Relaxed structures: Pbcn FeAl3Si2(001) on Fm-3m HoAs(100)

1 cell of FeAl3Si2(001) on 2 of HoAs(100), with [010] along [001]; the film is strained by −4.1% and −4.2% in the plane and +2.4% along its normal. The learned potential PET-MAD placed the film on the substrate, for up to three pairs of terminations. DFT then relaxed up to 6 Å on each side of the interface, with the rest of the substrate held and the rest of the film rigid, and the same atoms of each slab alone.

The interface (18 Al, 8 As, 6 Fe, 8 Ho and 12 Si atoms), relaxed in r2SCAN+rVV10:
52
Lattice="4.0753 4.0753 0 -4.0753 4.0753 0 0 0 38.4" pbc="T T F"
As -0.001 0.005 7.221
As -0.001 4.081 7.221
Ho -2.04 2.044 7.364
Ho 2.035 2.044 7.364
Ho -0.001 0.004 10.167
As -2.04 2.042 10.196
As 2.035 2.041 10.196
Ho -0.001 4.079 10.167
Ho -2.041 6.108 13.014
Ho 2.03 6.112 13.014
As -0.002 4.064 13.102
As 4.062 4.076 13.102
As -2.034 6.083 15.787
As 2.009 6.115 15.786
Ho 0.017 4.049 16.125
Ho 4.051 4.091 16.125
Al -2.15 2.17 18.127
Al -1.894 5.986 18.127
Al 0.052 2.889 19.373
Al 2.9 4.115 19.373
Si -2.762 4.118 19.63
Si 0.055 5.377 19.629
Fe -2.021 2.08 20.516
Fe -1.983 6.118 20.516
Si 0.004 1.379 21.409
Si 1.391 4.067 21.411
Al -1.113 4.053 21.593
Al -0.011 7.024 21.593
Al -2.064 6.045 22.912
Al 1.984 6.074 22.911
Al -0.068 1.062 24.238
Al 1.084 3.995 24.241
Si -1.414 3.989 24.387
Si -0.07 6.717 24.387
Fe -2.122 6.014 25.321
Fe 1.951 6.015 25.32
Si -0.068 2.637 26.256
Si 2.663 3.99 26.255
Al -2.993 3.998 26.402
Al -0.069 5.135 26.399
Al 1.996 6.049 27.709
Al -2.084 6.059 27.712
Al -0.02 2.966 28.988
Al 2.98 4.041 28.991
Si -2.695 4.062 29.181
Si -0.001 5.44 29.183
Fe -1.976 2.043 30.078
Fe 2.057 2.086 30.082
Si 0.041 1.336 30.927
Si 1.349 4.107 30.927
Al -1.202 4.106 31.198
Al 0.048 6.934 31.195

The strained slab of Pbcn FeAl3Si2(001) alone (18 Al, 6 Fe and 12 Si atoms), relaxed in r2SCAN+rVV10:
36
Lattice="4.0753 4.0753 0 -4.0753 4.0753 0 0 0 26.88" pbc="T T F"
Al -1.697 5.715 6.83
Al 1.662 6.425 6.831
Al 0.052 2.809 8.12
Al 2.832 4.104 8.119
Si -2.828 4.122 8.549
Si 0.07 5.299 8.553
Fe -2.039 2.067 9.393
Fe -1.985 6.089 9.393
Si -0.02 1.391 10.236
Si 1.415 4.032 10.237
Al -1.113 4.014 10.454
Al -0.039 7.016 10.454
Al -2.089 6.018 11.76
Al 1.964 6.042 11.759
Al -0.092 1.034 13.077
Al 1.06 3.966 13.079
Si -1.438 3.961 13.226
Si -0.094 6.689 13.226
Fe -2.147 5.986 14.159
Fe 1.927 5.986 14.159
Si -0.092 2.609 15.094
Si 2.639 3.962 15.094
Al -3.017 3.97 15.24
Al -0.093 5.107 15.237
Al 1.972 6.021 16.547
Al -2.108 6.031 16.55
Al -0.044 2.938 17.826
Al 2.956 4.013 17.829
Si -2.719 4.034 18.02
Si -0.025 5.412 18.022
Fe -2 2.015 18.916
Fe 2.033 2.058 18.92
Si 0.017 1.308 19.766
Si 1.325 4.079 19.766
Al -1.226 4.078 20.036
Al 0.023 6.906 20.034

The interface (18 Al, 8 As, 6 Fe, 8 Ho and 12 Si atoms), relaxed in r2SCAN+rVV10:
52
Lattice="4.0753 4.0753 0 -4.0753 4.0753 0 0 0 38.4" pbc="T T F"
As -0.001 0.005 7.165
As -0.001 4.081 7.165
Ho -2.04 2.044 7.308
Ho 2.035 2.044 7.308
Ho -0.001 0.004 10.111
As -2.04 2.042 10.14
As 2.035 2.041 10.14
Ho -0.001 4.079 10.111
As 0.004 0.018 12.999
Ho 2.049 2.049 12.975
Ho -2.033 2.056 12.975
As 0.011 4.085 12.999
Ho -0.022 0.063 15.852
As -2.04 2.088 15.889
Ho 0.055 4.061 15.853
As -1.994 6.118 15.888
Al -2.014 4.866 18.067
Al 0.781 6.145 18.067
Si -0.635 2.071 18.263
Si 2.062 3.448 18.263
Fe 0.001 0.041 19.082
Fe 0.032 4.084 19.081
Si -2.048 3.359 20.018
Si -0.725 6.11 20.019
Al 0.912 2.021 20.234
Al 2.012 4.994 20.234
Al -0.063 4.022 21.508
Al 4.014 4.02 21.508
Al -2.131 3.091 22.845
Al -0.988 6.027 22.848
Si 0.6 1.95 22.978
Si 1.944 4.678 22.978
Fe -0.108 3.975 23.911
Fe 3.965 3.976 23.911
Si -2.13 4.673 24.846
Si 0.602 6.027 24.846
Al -0.979 1.959 24.992
Al 1.945 3.096 24.989
Al -0.081 4.025 26.304
Al -0.059 8.075 26.302
Al -2.091 5.043 27.575
Al 0.955 6.067 27.578
Si -0.624 2.022 27.806
Si 2.015 3.458 27.809
Fe -4.02 4.088 28.666
Fe 0.005 4.138 28.669
Si -1.984 3.333 29.467
Si -0.752 6.177 29.476
Al 0.797 2.088 29.934
Al 2.089 4.878 29.932
Al -0.398 4.39 31.211
Al 0.333 7.748 31.226

The strained slab of Pbcn FeAl3Si2(001) alone (18 Al, 6 Fe and 12 Si atoms), relaxed in r2SCAN+rVV10:
36
Lattice="4.0753 4.0753 0 -4.0753 4.0753 0 0 0 26.88" pbc="T T F"
Al -2.002 4.875 6.84
Al 0.789 6.159 6.841
Si -0.733 2.091 7.138
Si 2.08 3.354 7.138
Fe 0.004 0.059 7.966
Fe 0.048 4.09 7.966
Si -2.049 3.415 8.85
Si -0.671 6.113 8.851
Al 0.913 2.022 9.029
Al 2.011 4.999 9.03
Al -0.056 4.027 10.322
Al 4.016 4.03 10.322
Al -2.122 3.115 11.627
Al -0.968 6.04 11.63
Si 0.603 1.956 11.786
Si 1.947 4.684 11.787
Fe -0.106 3.982 12.72
Fe 3.968 3.982 12.719
Si -2.127 4.68 13.655
Si 0.604 6.033 13.654
Al -0.976 1.966 13.801
Al 1.948 3.103 13.798
Al -0.078 4.031 15.113
Al -0.056 8.082 15.11
Al -2.088 5.049 16.384
Al 0.958 6.073 16.387
Si -0.621 2.028 16.615
Si 2.018 3.464 16.617
Fe -4.017 4.095 17.475
Fe 0.008 4.145 17.477
Si -1.981 3.339 18.276
Si -0.749 6.183 18.284
Al 0.8 2.094 18.742
Al 2.092 4.884 18.741
Al -0.395 4.396 20.02
Al 0.336 7.755 20.034

The interface (18 Al, 8 As, 6 Fe, 8 Ho and 12 Si atoms), relaxed in r2SCAN+rVV10:
52
Lattice="4.0753 4.0753 0 -4.0753 4.0753 0 0 0 38.4" pbc="T T F"
As -0.001 0.005 6.693
As -0.001 4.081 6.693
Ho -2.04 2.044 6.837
Ho 2.035 2.044 6.837
Ho -0.001 0.004 9.639
Ho -0.001 4.079 9.639
As -2.04 2.042 9.669
As 2.035 2.041 9.669
Ho 2.042 2.062 12.448
As 0.016 4.102 12.536
As 0.013 0.023 12.553
Ho -2.017 2.061 12.567
As 2.079 2.085 15.185
Ho 0.019 4.148 15.418
Ho -0.004 0.065 15.468
As -2.029 2.115 15.547
Al 1.571 2.135 17.45
Al 2.173 4.556 18.428
Al -0.692 3.144 18.489
Si -3.406 4.296 18.806
Si -0.474 5.64 18.908
Fe 1.51 2.303 19.753
Fe 1.455 6.432 19.761
Si -0.578 1.642 20.526
Si 0.836 4.307 20.58
Al -1.715 4.315 20.774
Al -0.625 7.312 20.812
Al 1.388 2.212 22.101
Al 1.377 6.319 22.091
Al -0.69 1.306 23.413
Al 0.461 4.239 23.416
Si -2.036 4.233 23.562
Si -0.693 6.961 23.562
Fe 1.33 2.183 24.495
Fe 1.329 6.259 24.495
Si -0.691 2.881 25.43
Si 2.04 4.234 25.43
Al -3.615 4.242 25.576
Al -0.691 5.379 25.573
Al 1.365 2.232 26.885
Al 1.38 6.3 26.897
Al -0.624 3.203 28.215
Al 2.375 4.283 28.181
Si -3.303 4.322 28.413
Si -0.619 5.691 28.389
Fe 1.45 2.32 29.214
Fe 1.473 6.374 29.26
Si 0.758 4.391 30.147
Si -0.64 1.571 30.184
Al -1.808 4.29 30.474
Al -0.533 7.149 30.463
Al 1.199 2.418 31.714

The strained slab of Pbcn FeAl3Si2(001) alone (18 Al, 6 Fe and 12 Si atoms), relaxed in r2SCAN+rVV10:
36
Lattice="4.0753 4.0753 0 -4.0753 4.0753 0 0 0 28" pbc="T T F"
Al 1.604 2.1 6.759
Al -0.609 3.179 8.048
Al 2.253 4.462 8.048
Si -3.371 4.374 8.349
Si -0.504 5.693 8.362
Fe 1.466 6.462 9.224
Fe 1.492 2.369 9.272
Si -0.578 1.683 10.075
Si 0.798 4.37 10.092
Al -1.716 4.366 10.275
Al -0.606 7.328 10.299
Al 1.409 2.271 11.607
Al 1.41 6.368 11.595
Al -0.665 1.361 12.918
Al 0.487 4.294 12.921
Si -2.011 4.288 13.067
Si -0.668 7.016 13.067
Fe 1.355 2.238 14.001
Fe 1.354 6.314 14
Si -0.666 2.936 14.936
Si 2.066 4.289 14.935
Al -3.59 4.297 15.082
Al -0.666 5.434 15.079
Al 1.391 2.288 16.391
Al 1.406 6.355 16.403
Al -0.599 3.258 17.721
Al 2.4 4.338 17.686
Si -3.278 4.377 17.918
Si -0.594 5.747 17.895
Fe 1.475 2.375 18.72
Fe 1.498 6.429 18.765
Si -0.614 1.626 19.689
Si 0.783 4.446 19.653
Al -1.783 4.345 19.98
Al -0.508 7.204 19.968
Al 1.224 2.473 21.22
